Relaxed point defects in ZrSiO4 (I41/a)

Each is one defect in a periodic cell, named by the atoms that it adds and removes. Nearby atoms may have rearranged, and its site needn't be the most stable one. Unless it was free, the lattice is the bulk crystal's, which may come from another functional.

One interstitial H atom (HO64Si16Zr16, charge -1), loosely relaxed in r2SCAN:
97
Lattice="-9.4771 0 0 0 -9.4771 0 -4.7385 -4.7385 10.5344" pbc="T T T"
O -5.88 -6.667 0.493
O -1.135 -6.694 0.502
O -8.332 -5.167 0.496
O -3.59 -5.191 0.493
O -5.847 -1.936 0.482
O -1.174 -1.932 0.505
O -8.281 -0.444 0.485
O -3.619 -0.443 0.481
Zr -4.753 -8.294 1.323
Si -2.369 -5.953 1.312
Si -7.101 -5.907 1.311
Zr -4.718 -3.565 1.323
Si -7.078 -1.219 1.302
Si -2.393 -1.164 1.307
Zr -9.44 -8.307 1.371
Zr -9.509 -3.561 1.36
O -6.374 -9.467 2.147
O -1.714 -9.357 2.096
O -3.141 -7.153 2.123
O -7.832 -7.123 2.129
O -6.334 -4.703 2.122
O -1.642 -4.729 2.127
O -7.765 -2.505 2.082
O -3.112 -2.389 2.144
H -9.441 -1.155 2.227
O -4.012 -9.437 3.143
O -10.262 -7.094 3.119
O -5.469 -7.138 3.126
O -8.696 -4.748 3.12
O -4.003 -4.708 3.126
O -5.47 -2.411 3.141
O -8.734 -9.1 3.338
O -10.229 -2.704 3.294
Si -9.472 -10.649 3.687
Zr -2.353 -8.311 3.941
Zr -7.121 -3.536 3.94
Si -4.738 -10.665 3.965
Zr -7.075 -8.261 3.992
Si -9.475 -5.926 3.963
Si -4.735 -5.923 3.957
Zr -2.392 -3.583 3.983
O -8.233 -11.344 4.632
O -10.718 -9.978 4.641
O -3.532 -11.416 4.794
O -5.939 -9.911 4.799
O -8.257 -6.651 4.807
O -3.504 -6.667 4.768
O -10.69 -5.191 4.803
O -5.967 -5.182 4.768
O -8.194 -9.021 5.842
O -3.501 -9.034 5.772
O -10.689 -7.579 5.765
O -5.939 -7.525 5.796
O -8.255 -4.266 5.763
O -3.528 -4.323 5.791
O -10.745 -2.828 5.829
O -5.969 -2.816 5.772
Zr -11.833 -10.671 6.559
Zr -7.113 -10.659 6.563
Si -9.458 -8.298 6.591
Si -4.725 -8.298 6.597
Zr -11.837 -5.936 6.586
Zr -7.109 -5.909 6.588
Si -9.488 -3.552 6.589
Si -4.743 -3.553 6.593
O -8.732 -11.797 7.385
O -3.99 -11.808 7.407
O -10.214 -9.53 7.386
O -5.479 -9.52 7.41
O -8.737 -7.061 7.418
O -3.981 -7.072 7.413
O -10.206 -4.79 7.414
O -5.484 -4.779 7.412
O -11.099 -11.805 8.415
O -6.357 -11.81 8.405
O -12.586 -9.523 8.401
O -7.845 -9.529 8.418
O -11.1 -7.075 8.402
O -6.361 -7.07 8.41
O -12.581 -4.784 8.404
O -7.842 -4.777 8.401
Si -11.845 -13.034 9.226
Si -7.092 -13.035 9.227
Zr -9.472 -10.667 9.216
Zr -4.732 -10.669 9.226
Si -11.851 -8.297 9.221
Si -7.1 -8.3 9.226
Zr -9.47 -5.927 9.217
Zr -4.732 -5.926 9.228
O -10.615 -13.774 10.037
O -5.871 -13.79 10.038
O -13.069 -12.293 10.044
O -8.327 -12.292 10.03
O -10.617 -9.041 10.027
O -5.876 -9.042 10.045
O -8.327 -7.558 10.038
O -13.076 -7.548 10.032

One interstitial H atom (HO128Si32Zr32, charge +1), loosely relaxed in r2SCAN:
193
Lattice="9.4771 9.4771 0 -9.4771 9.4771 0 0 9.4771 10.5344" pbc="T T T"
O -1.151 2.817 0.489
O -3.6 4.3 0.503
O 1.141 4.286 0.496
O -1.142 7.542 0.502
O 3.596 7.547 0.501
O -5.886 7.555 0.512
O -3.597 9.031 0.504
O 1.144 9.033 0.503
O 5.886 9.041 0.499
O -8.348 9.051 0.517
O -5.882 12.278 0.503
O -1.143 12.285 0.499
O 3.596 12.291 0.502
O -3.596 13.773 0.5
O 1.143 13.779 0.501
O -1.142 17.028 0.496
Zr -0.018 1.212 1.206
Zr -4.739 5.927 1.318
Zr 0.005 5.916 1.315
Zr 4.737 5.923 1.314
Si -7.11 8.3 1.316
Si -2.367 8.287 1.318
Si 2.369 8.288 1.319
Si 7.112 8.296 1.317
Zr -4.732 10.656 1.31
Zr 0.001 10.66 1.318
Zr 4.732 10.661 1.309
Si -7.111 13.021 1.32
Si -2.369 13.028 1.315
Si 2.367 13.033 1.318
Si 7.096 13.034 1.313
Zr -0.002 15.399 1.313
O -1.612 4.75 2.143
O -3.108 7.059 2.136
O 1.626 7.059 2.134
O -1.626 9.512 2.137
O 3.116 9.516 2.132
O -7.855 11.782 2.124
O -3.115 11.8 2.129
O 1.626 11.807 2.136
O 6.384 11.803 2.147
O -6.363 14.247 2.135
O -1.627 14.256 2.131
O 3.106 14.266 2.133
O -3.113 16.548 2.134
O -1.609 19.004 2.12
O -6.401 9.522 2.17
O 1.601 16.587 2.157
O 0.75 4.752 3.133
O -0.738 7.053 3.133
O 3.991 7.056 3.136
O -4.004 9.52 3.133
O 0.746 9.512 3.133
O 5.477 9.503 3.134
O -5.461 11.823 3.138
O -0.746 11.807 3.133
O 3.998 11.799 3.129
O -3.993 14.262 3.133
O 0.741 14.265 3.133
O 5.482 14.252 3.13
O -0.758 16.536 3.14
O 3.995 16.543 3.135
O 8.794 11.7 3.191
O 0.659 19.067 3.255
H 0.08 19.874 3.517
Si 0.004 8.283 3.949
Si -0.001 13.034 3.948
Si 4.729 13.032 3.944
Zr -7.109 15.392 3.948
Zr -2.386 15.389 3.948
Zr 2.377 15.393 3.949
Si -4.726 8.282 3.951
Zr -6.982 10.691 3.994
Zr -2.359 10.656 3.95
Zr 2.363 10.659 3.952
Zr 7.027 10.659 3.969
Si -4.72 13.048 3.966
Zr 7.116 15.387 3.951
Si -0.056 17.695 4.038
Si -4.749 17.756 3.958
Si 0.024 22.49 3.968
O 1.227 7.538 4.769
O -1.222 9.027 4.765
O 3.508 9.032 4.768
O -3.5 12.29 4.771
O 1.226 12.29 4.763
O 5.952 12.29 4.771
O 8.255 13.741 4.756
O -5.957 13.773 4.778
O -1.225 13.782 4.768
O 3.509 13.775 4.762
O -3.517 17.022 4.775
O 1.237 17.035 4.77
O 5.975 17.017 4.763
O -1.258 18.517 4.781
O 3.53 18.504 4.783
O 1.257 21.743 4.771
O -1.197 16.17 5.749
O -1.222 6.65 5.762
O -3.503 9.912 5.766
O 1.228 9.915 5.767
O -5.932 11.405 5.772
O -1.224 11.404 5.763
O 3.508 11.408 5.765
O -8.254 14.639 5.766
O 5.969 14.649 5.767
O -3.509 14.659 5.77
O 1.229 14.664 5.762
O -5.966 16.14 5.769
O 3.515 16.143 5.767
O -3.532 19.396 5.772
O 1.236 19.397 5.789
O -1.225 20.871 5.781
Zr -2.363 8.284 6.58
Zr 2.366 8.291 6.584
Si -4.714 10.652 6.601
Si 0.002 10.66 6.581
Si 4.722 10.667 6.595
Zr -2.361 13.029 6.585
Zr 2.37 13.031 6.581
Si -4.74 15.4 6.587
Si 0.01 15.407 6.585
Si 4.743 15.397 6.582
Zr -2.38 17.773 6.603
Zr 2.378 17.772 6.603
Si 0.004 20.136 6.606
Zr -2.365 22.5 6.592
Zr 2.371 22.511 6.602
Si 0.001 24.868 6.586
O -0.743 9.432 7.396
O -3.983 11.885 7.409
O 0.745 11.891 7.393
O -5.479 14.172 7.405
O -0.744 14.187 7.396
O 3.997 14.172 7.399
O -8.733 16.616 7.401
O -3.998 16.626 7.405
O 0.752 16.628 7.405
O 5.484 16.624 7.399
O -5.491 18.915 7.411
O -0.744 18.905 7.411
O 3.998 18.914 7.41
O -3.994 21.362 7.405
O 0.746 21.369 7.411
O -0.745 23.645 7.403
O 1.62 9.428 8.405
O -1.619 11.895 8.394
O 3.117 11.884 8.397
O -3.113 14.175 8.4
O 1.63 14.18 8.394
O 6.366 14.17 8.405
O -6.363 16.625 8.401
O -1.628 16.623 8.397
O 3.118 16.627 8.407
O 7.851 16.622 8.397
O -3.118 18.91 8.404
O 1.628 18.913 8.411
O 6.361 18.916 8.391
O -1.624 21.359 8.408
O 3.119 21.363 8.402
O 1.628 23.654 8.404
Si -2.377 10.67 9.196
Si 2.372 10.658 9.205
Zr -4.736 13.036 9.221
Zr 4.738 13.03 9.218
Zr 0.003 13.056 9.194
Si -7.105 15.402 9.221
Si -2.372 15.401 9.218
Si 2.373 15.401 9.221
Zr -4.745 17.766 9.222
Zr 0 17.769 9.222
Zr 4.745 17.767 9.221
Zr 9.474 17.753 9.206
Si -2.369 20.134 9.223
Si 2.372 20.14 9.224
Zr 0.001 22.503 9.222
Si -2.369 24.874 9.219
O 1.136 11.41 10.007
O -1.147 14.657 10.036
O 3.595 14.653 10.036
O -3.597 16.145 10.036
O 1.144 16.139 10.037
O 5.884 16.142 10.036
O -5.896 19.389 10.047
O -1.147 19.389 10.042
O 3.601 19.398 10.039
O 8.331 19.401 10.009
O -3.6 20.874 10.038
O 1.148 20.883 10.041
O 5.889 20.889 10.036
O -1.14 24.135 10.035
O 3.596 24.137 10.039
O 1.151 25.628 10.043

One interstitial H atom (HO128Si32Zr32, atomic moments summing to 0.8 μB), relaxed in r2SCAN:
193
Lattice="9.4771 9.4771 0 -9.4771 9.4771 0 0 9.4771 10.5344" pbc="T T T"
O -1.284 17.017 0.389
O -1.145 2.812 0.502
O -3.594 4.299 0.501
O 1.14 4.293 0.498
O 3.585 7.548 0.495
O -5.855 7.555 0.497
O -1.14 7.551 0.497
O -8.322 9.021 0.529
O -3.589 9.042 0.5
O 1.14 9.039 0.499
O 5.84 9.051 0.496
O -5.881 12.287 0.501
O -1.14 12.297 0.507
O 3.595 12.292 0.494
O -3.597 13.779 0.499
O 1.165 13.789 0.485
Zr -0.007 1.204 1.32
Si 2.368 3.553 1.315
Zr -4.728 5.922 1.321
Zr 0 5.924 1.315
Zr 4.727 5.923 1.315
Si -7.061 8.284 1.341
Si -2.364 8.296 1.315
Si 2.365 8.295 1.315
Si 7.055 8.303 1.303
Zr -4.729 10.671 1.316
Zr 0.001 10.669 1.315
Zr 4.725 10.675 1.313
Si -2.368 13.043 1.321
Si 2.371 13.04 1.314
Si 7.105 13.033 1.319
Zr 0.002 15.418 1.324
H 0.143 17.342 1.314
O -1.622 4.779 2.132
O -3.102 7.068 2.131
O 1.622 7.069 2.131
O -6.347 9.527 2.141
O -1.621 9.523 2.132
O 3.111 9.521 2.132
O -7.853 11.803 2.134
O -3.111 11.812 2.134
O 1.63 11.81 2.13
O 6.367 11.801 2.132
O 3.135 14.245 2.14
O -6.37 14.256 2.132
O -1.644 14.267 2.148
O -3.134 16.552 2.133
O -1.625 18.978 2.11
O 1.73 16.514 2.173
O 0.743 4.778 3.131
O -0.74 7.069 3.13
O 3.986 7.069 3.134
O -3.984 9.523 3.135
O 0.746 9.522 3.133
O 5.487 9.515 3.13
O -5.483 11.807 3.135
O -0.74 11.809 3.135
O 3.998 11.801 3.136
O 8.733 11.801 3.132
O -4.007 14.261 3.135
O 0.751 14.256 3.132
O 5.494 14.25 3.135
O 4.033 16.54 3.144
O 0.744 18.989 3.136
O -0.743 16.54 3.152
Si 0 3.554 3.949
Zr -2.364 5.924 3.948
Zr 2.367 5.924 3.948
Si 0.002 8.295 3.948
Si 4.738 8.292 3.949
Si 0.003 13.037 3.949
Si 4.742 13.029 3.95
Si -4.724 8.299 3.956
Zr -7.106 10.663 3.953
Zr -2.364 10.668 3.951
Zr 2.369 10.662 3.951
Zr 7.101 10.661 3.952
Si -4.742 13.033 3.953
Zr -2.376 15.398 3.95
Zr 2.383 15.401 3.955
Si -0.001 17.77 3.966
O 1.229 7.551 4.764
O -1.222 9.04 4.765
O 3.515 9.039 4.767
O -3.513 12.291 4.767
O 1.226 12.287 4.768
O 5.966 12.284 4.768
O -5.969 13.776 4.769
O -1.223 13.778 4.77
O 3.521 13.772 4.771
O 8.251 13.773 4.764
O -3.515 17.027 4.769
O 1.225 17.027 4.778
O 5.978 17.032 4.772
O -1.231 18.519 4.768
O 3.518 18.514 4.766
O 1.224 21.763 4.765
O -1.223 6.669 5.755
O -3.514 9.922 5.766
O 1.227 9.919 5.769
O -5.966 11.408 5.766
O -1.225 11.408 5.767
O 3.512 11.407 5.768
O -8.253 14.659 5.762
O -3.513 14.658 5.768
O 1.227 14.656 5.771
O 5.965 14.659 5.768
O -5.964 16.146 5.767
O -1.227 16.147 5.77
O 3.514 16.145 5.766
O -3.515 19.397 5.768
O 1.224 19.397 5.766
O -1.226 20.885 5.766
Si -0.003 5.924 6.577
Zr -2.375 8.291 6.576
Zr 2.373 8.295 6.582
Si -4.74 10.665 6.583
Si 0.001 10.664 6.581
Si 4.737 10.665 6.585
Zr -7.11 13.035 6.583
Zr -2.369 13.033 6.584
Zr 2.37 13.032 6.585
Zr 7.11 13.034 6.586
Si -4.739 15.402 6.584
Si 0 15.402 6.584
Si 4.738 15.401 6.585
Zr -2.371 17.77 6.584
Zr 2.366 17.769 6.583
Si 0 20.143 6.584
O -0.745 9.436 7.394
O -3.996 11.89 7.4
O 0.744 11.886 7.403
O -5.482 14.176 7.399
O -0.744 14.177 7.402
O 3.993 14.177 7.402
O -8.738 16.631 7.391
O -3.996 16.628 7.401
O 0.742 16.627 7.403
O 5.474 16.634 7.395
O -5.484 18.917 7.403
O -0.745 18.916 7.399
O 3.991 18.917 7.399
O -3.994 21.367 7.4
O 0.744 21.369 7.399
O -0.743 23.652 7.394
O 1.621 9.433 8.407
O -1.625 11.892 8.397
O 3.112 11.889 8.401
O -3.113 14.177 8.399
O 1.622 14.173 8.401
O 6.36 14.178 8.401
O -6.363 16.63 8.399
O -1.626 16.628 8.4
O 3.107 16.625 8.399
O 7.846 16.616 8.37
O -3.113 18.917 8.4
O 1.621 18.916 8.397
O 6.367 18.912 8.404
O -1.625 21.369 8.401
O 3.11 21.37 8.399
O 1.626 23.662 8.394
Zr -0.02 8.292 9.183
Si -2.369 10.666 9.215
Si 2.371 10.662 9.215
Zr -4.74 13.036 9.214
Zr 0 13.031 9.216
Zr 4.738 13.035 9.216
Si -7.109 15.407 9.219
Si -2.367 15.401 9.216
Si 2.364 15.4 9.217
Si 7.102 15.408 9.221
Zr -4.735 17.77 9.218
Zr -0.002 17.772 9.217
Zr 4.725 17.777 9.212
Si -2.369 20.143 9.215
Si 2.361 20.145 9.213
Zr 0.002 22.52 9.221
O 1.145 11.394 10.043
O -1.143 14.655 10.032
O 3.585 14.652 10.035
O -3.59 16.146 10.034
O 1.139 16.144 10.034
O 5.852 16.142 10.017
O -5.887 19.392 10.037
O -1.144 19.4 10.033
O 3.583 19.403 10.032
O 8.344 19.407 10.025
O -3.595 20.886 10.033
O 1.138 20.886 10.033
O 5.883 20.89 10.031
O -1.148 24.133 10.029
O 3.599 24.143 10.033
O 1.138 25.638 10.024

One O vacancy (O63Si16Zr16, charge +2), loosely relaxed in r2SCAN:
95
Lattice="-9.4771 0 0 0 -9.4771 0 -4.7385 -4.7385 10.5344" pbc="T T T"
O -1.186 -6.643 0.434
O -5.892 -6.672 0.497
O -8.357 -5.201 0.496
O -3.626 -5.165 0.469
O -5.904 -1.88 0.524
O -1.142 -1.941 0.504
O -3.565 -0.423 0.512
O -8.401 -0.405 0.575
Zr -9.543 -8.197 1.202
Zr -4.759 -8.314 1.301
Si -7.125 -5.944 1.317
Si -2.421 -5.931 1.274
Zr -9.489 -3.575 1.311
Zr -4.774 -3.534 1.289
Si -7.165 -1.189 1.339
Si -2.345 -1.186 1.335
O -7.858 -7.195 2.131
O -3.099 -7.187 2.1
O -1.645 -4.76 2.121
O -6.383 -4.705 2.121
O -7.895 -2.423 2.139
O -3.12 -2.428 2.114
O -1.514 -9.466 2.153
O -6.516 -9.452 2.254
O -3.986 -9.454 3.106
O -10.143 -7.232 3.132
O -5.463 -7.167 3.135
O -8.727 -4.719 3.117
O -4.037 -4.747 3.07
O -5.471 -2.419 3.14
O -10.302 -2.568 3.182
Zr -2.345 -8.308 3.92
Si -9.457 -5.94 3.942
Zr -2.491 -3.688 3.886
Zr -7.078 -3.573 3.916
Si -4.709 -10.678 3.956
Zr -6.996 -8.229 4.018
Si -4.736 -5.943 3.956
Si -9.788 -11.235 4.468
O -8.202 -11.33 4.685
O -3.487 -6.662 4.746
O -10.699 -5.192 4.742
O -3.46 -11.409 4.76
O -10.669 -9.922 4.762
O -5.908 -9.902 4.796
O -8.216 -6.651 4.769
O -5.942 -5.18 4.764
O -8.237 -9.013 5.703
O -10.691 -7.553 5.738
O -5.949 -2.798 5.749
O -10.489 -2.723 5.695
O -3.493 -9.02 5.761
O -5.922 -7.529 5.751
O -8.216 -4.276 5.752
O -3.483 -4.277 5.767
Zr -11.899 -10.606 6.636
Zr -7.059 -10.635 6.582
Si -9.457 -8.282 6.56
Si -4.708 -8.274 6.588
Zr -11.837 -5.936 6.581
Zr -7.092 -5.904 6.586
Si -4.736 -3.544 6.58
Si -9.367 -3.585 6.677
O -8.688 -11.771 7.407
O -3.993 -11.786 7.389
O -10.207 -9.515 7.372
O -5.468 -9.485 7.4
O -8.734 -7.043 7.38
O -3.984 -7.05 7.403
O -5.478 -4.768 7.395
O -10.248 -4.747 7.389
O -11.092 -11.814 8.365
O -6.352 -11.782 8.384
O -12.582 -9.489 8.389
O -7.849 -9.486 8.373
O -11.091 -7.049 8.394
O -6.375 -7.034 8.392
O -12.595 -4.78 8.413
O -7.899 -4.719 8.351
Si -11.849 -13.021 9.207
Si -7.126 -12.997 9.191
Zr -9.48 -10.633 9.206
Zr -4.748 -10.624 9.194
Si -11.846 -8.261 9.218
Si -7.115 -8.266 9.208
Zr -9.481 -5.918 9.225
Zr -4.745 -5.913 9.226
O -5.915 -13.763 10.007
O -13.086 -12.266 10.002
O -8.349 -12.269 10.026
O -10.631 -9.015 10.03
O -5.891 -9.017 10.022
O -13.066 -7.527 10.042
O -8.353 -7.531 10.019
O -10.64 -13.769 10.056

One O vacancy (O63Si16Zr16), loosely relaxed in r2SCAN:
95
Lattice="-9.4771 0 0 0 -9.4771 0 -4.7385 -4.7385 10.5344" pbc="T T T"
O -5.889 -6.672 0.508
O -1.153 -6.665 0.492
O -8.34 -5.192 0.505
O -3.601 -5.179 0.498
O -5.885 -1.916 0.515
O -1.152 -1.935 0.484
O -8.365 -0.443 0.536
O -3.593 -0.438 0.505
Zr -9.497 -8.278 1.293
Zr -4.748 -8.299 1.321
Si -7.117 -5.933 1.328
Si -2.381 -5.926 1.314
Zr -9.486 -3.554 1.321
Zr -4.746 -3.555 1.326
Si -7.123 -1.189 1.324
Si -2.366 -1.191 1.313
O -1.603 -9.445 2.128
O -7.859 -7.18 2.136
O -3.111 -7.161 2.127
O -6.366 -4.705 2.134
O -1.621 -4.713 2.132
O -7.854 -2.418 2.139
O -3.109 -2.416 2.128
O -6.428 -9.439 2.175
O -4.003 -9.444 3.12
O -10.191 -7.195 3.142
O -5.484 -7.148 3.138
O -8.731 -4.716 3.125
O -3.986 -4.697 3.13
O -10.202 -2.412 3.121
O -5.483 -2.415 3.137
Si -9.386 -10.552 3.823
Si -4.736 -10.669 3.95
Si -9.472 -5.937 3.948
Zr -2.334 -3.533 3.943
Zr -7.102 -8.295 3.967
Zr -2.365 -8.311 3.956
Si -4.732 -5.916 3.953
Zr -7.12 -3.55 3.959
O -8.229 -11.4 4.749
O -10.675 -9.894 4.727
O -3.5 -11.401 4.759
O -5.949 -9.915 4.773
O -8.245 -6.67 4.769
O -3.513 -6.672 4.768
O -10.7 -5.192 4.755
O -5.961 -5.18 4.771
O -8.25 -9.03 5.75
O -3.508 -9.041 5.764
O -5.965 -7.555 5.766
O -10.707 -7.544 5.769
O -8.256 -4.297 5.767
O -3.51 -4.301 5.768
O -10.715 -2.82 5.769
O -5.956 -2.81 5.767
Zr -11.828 -10.667 6.568
Zr -7.116 -10.674 6.57
Si -9.478 -8.29 6.574
Si -4.736 -8.3 6.582
Zr -11.85 -5.92 6.58
Zr -7.108 -5.919 6.579
Si -9.484 -3.554 6.579
Si -4.732 -3.556 6.583
O -8.738 -11.807 7.396
O -3.986 -11.804 7.395
O -10.216 -9.519 7.39
O -5.484 -9.522 7.397
O -8.733 -7.068 7.396
O -3.997 -7.072 7.4
O -10.225 -4.779 7.403
O -5.482 -4.78 7.401
O -11.1 -11.807 8.406
O -6.369 -11.804 8.396
O -12.588 -9.515 8.4
O -7.857 -9.517 8.394
O -11.102 -7.065 8.403
O -6.368 -7.065 8.395
O -12.594 -4.787 8.412
O -7.857 -4.781 8.399
Si -11.85 -13.03 9.217
Si -7.116 -13.028 9.211
Zr -9.482 -10.66 9.214
Zr -4.738 -10.658 9.202
Si -11.846 -8.291 9.218
Si -7.113 -8.292 9.212
Zr -9.483 -5.922 9.217
Zr -4.746 -5.924 9.218
O -5.891 -13.773 10.028
O -13.08 -12.289 10.03
O -8.344 -12.288 10.03
O -10.62 -9.033 10.036
O -5.886 -9.037 10.026
O -13.069 -7.546 10.04
O -8.34 -7.548 10.029
O -10.636 -13.778 10.052

One O vacancy (O63Si16Zr16, charge -2), loosely relaxed in r2SCAN:
95
Lattice="-9.4771 0 0 0 -9.4771 0 -4.7385 -4.7385 10.5344" pbc="T T T"
O -5.883 -6.652 0.482
O -1.154 -6.629 0.479
O -8.329 -5.172 0.483
O -3.593 -5.183 0.499
O -5.873 -1.917 0.511
O -1.145 -1.913 0.496
O -8.342 -0.459 0.504
O -3.589 -0.442 0.503
Zr -9.464 -8.263 1.324
Zr -4.755 -8.288 1.343
Si -7.103 -5.904 1.307
Si -2.368 -5.919 1.328
Zr -4.729 -3.556 1.331
Zr -9.484 -3.542 1.335
Si -7.123 -1.201 1.31
Si -2.362 -1.174 1.325
O -6.441 -9.437 2.134
O -3.107 -7.158 2.118
O -7.846 -7.111 2.126
O -6.362 -4.68 2.121
O -1.639 -4.678 2.134
O -7.841 -2.421 2.144
O -3.097 -2.408 2.133
O -1.615 -9.438 2.153
O -4.011 -9.456 3.117
O -5.463 -7.172 3.104
O -10.258 -7.079 3.1
O -8.734 -4.693 3.139
O -3.993 -4.709 3.133
O -10.186 -2.409 3.138
O -5.472 -2.415 3.142
Si -9.335 -10.557 3.849
Zr -7.26 -8.38 3.864
Zr -2.342 -8.324 3.945
Si -4.74 -5.956 3.93
Zr -2.333 -3.523 3.943
Si -4.74 -10.663 3.965
Si -9.486 -5.911 3.955
Zr -7.105 -3.56 3.976
O -10.662 -9.923 4.748
O -8.221 -11.464 4.803
O -3.497 -11.4 4.764
O -5.942 -9.942 4.805
O -8.305 -6.667 4.793
O -3.513 -6.672 4.771
O -10.709 -5.169 4.775
O -5.965 -5.21 4.753
O -8.285 -9.047 5.751
O -3.51 -9.043 5.765
O -10.716 -7.552 5.772
O -5.984 -7.565 5.772
O -8.253 -4.316 5.785
O -3.508 -4.3 5.774
O -10.714 -2.829 5.786
O -5.948 -2.847 5.766
Zr -11.822 -10.66 6.557
Zr -7.11 -10.673 6.552
Si -9.487 -8.292 6.577
Si -4.751 -8.3 6.565
Zr -7.103 -5.955 6.555
Zr -11.863 -5.924 6.571
Si -9.476 -3.561 6.587
Si -4.728 -3.564 6.593
O -8.744 -11.816 7.414
O -3.989 -11.804 7.396
O -10.221 -9.515 7.405
O -5.465 -9.522 7.414
O -8.744 -7.081 7.411
O -3.998 -7.08 7.395
O -10.22 -4.789 7.408
O -5.474 -4.789 7.406
O -11.097 -11.806 8.399
O -6.366 -11.812 8.389
O -12.576 -9.522 8.403
O -7.849 -9.519 8.395
O -11.108 -7.061 8.406
O -6.376 -7.065 8.396
O -12.586 -4.777 8.399
O -7.854 -4.788 8.403
Si -11.843 -13.028 9.212
Si -7.115 -13.031 9.211
Zr -9.472 -10.663 9.215
Zr -4.744 -10.652 9.212
Si -11.85 -8.29 9.219
Si -7.109 -8.292 9.209
Zr -9.474 -5.924 9.219
Zr -4.754 -5.909 9.221
O -10.624 -13.774 10.038
O -5.895 -13.771 10.03
O -13.065 -12.284 10.022
O -8.343 -12.293 10.027
O -10.614 -9.022 10.031
O -5.88 -9.018 10.026
O -8.334 -7.553 10.03
O -13.07 -7.546 10.036

One O vacancy (O63Si16Zr16, charge -1, atomic moments summing to 0.7 μB), loosely relaxed in r2SCAN:
95
Lattice="-9.4771 0 0 0 -9.4771 0 -4.7385 -4.7385 10.5344" pbc="T T T"
O -5.884 -6.658 0.484
O -1.146 -6.648 0.486
O -8.332 -5.171 0.492
O -3.596 -5.179 0.499
O -5.879 -1.924 0.506
O -1.149 -1.923 0.493
O -8.352 -0.452 0.516
O -3.593 -0.436 0.511
Zr -9.466 -8.267 1.322
Zr -4.757 -8.286 1.338
Si -7.105 -5.912 1.312
Si -2.37 -5.923 1.315
Zr -4.736 -3.551 1.329
Zr -9.483 -3.546 1.328
Si -7.121 -1.198 1.312
Si -2.364 -1.178 1.323
O -6.42 -9.445 2.137
O -1.608 -9.438 2.143
O -3.099 -7.163 2.115
O -7.854 -7.128 2.121
O -6.359 -4.685 2.121
O -1.625 -4.699 2.131
O -7.845 -2.427 2.133
O -3.101 -2.412 2.131
O -4.003 -9.451 3.127
O -5.457 -7.152 3.088
O -10.229 -7.145 3.141
O -8.735 -4.705 3.133
O -3.984 -4.701 3.13
O -10.195 -2.412 3.13
O -5.474 -2.416 3.139
Si -9.35 -10.551 3.829
Zr -7.207 -8.353 3.902
Si -4.74 -5.94 3.93
Zr -2.332 -3.527 3.949
Si -4.741 -10.667 3.966
Zr -2.361 -8.317 3.955
Si -9.48 -5.924 3.962
Zr -7.112 -3.555 3.971
O -10.667 -9.903 4.73
O -8.232 -11.442 4.779
O -3.496 -11.405 4.762
O -5.937 -9.95 4.816
O -8.292 -6.652 4.813
O -3.514 -6.673 4.763
O -10.71 -5.176 4.765
O -5.964 -5.196 4.753
O -8.277 -9.049 5.762
O -3.506 -9.044 5.768
O -5.977 -7.557 5.768
O -10.722 -7.548 5.778
O -8.252 -4.301 5.781
O -3.51 -4.303 5.772
O -10.714 -2.82 5.777
O -5.956 -2.837 5.771
Zr -11.826 -10.665 6.564
Zr -7.108 -10.671 6.554
Si -9.487 -8.291 6.577
Si -4.749 -8.301 6.567
Zr -11.858 -5.921 6.577
Zr -7.113 -5.947 6.556
Si -9.479 -3.554 6.583
Si -4.732 -3.565 6.59
O -8.739 -11.808 7.404
O -3.988 -11.807 7.394
O -10.226 -9.516 7.399
O -5.476 -9.52 7.411
O -8.742 -7.078 7.412
O -3.998 -7.078 7.395
O -10.225 -4.781 7.403
O -5.481 -4.791 7.403
O -11.1 -11.806 8.4
O -6.367 -11.808 8.394
O -12.584 -9.52 8.403
O -7.852 -9.519 8.399
O -11.108 -7.06 8.406
O -6.372 -7.063 8.4
O -12.594 -4.782 8.408
O -7.856 -4.785 8.403
Si -11.848 -13.029 9.213
Si -7.114 -13.03 9.212
Zr -9.476 -10.662 9.206
Zr -4.739 -10.656 9.206
Si -11.847 -8.291 9.217
Si -7.111 -8.291 9.212
Zr -9.479 -5.92 9.216
Zr -4.749 -5.92 9.216
O -10.629 -13.774 10.041
O -5.892 -13.775 10.029
O -13.073 -12.284 10.024
O -8.341 -12.288 10.031
O -10.614 -9.028 10.03
O -5.884 -9.027 10.031
O -13.07 -7.544 10.035
O -8.335 -7.548 10.034
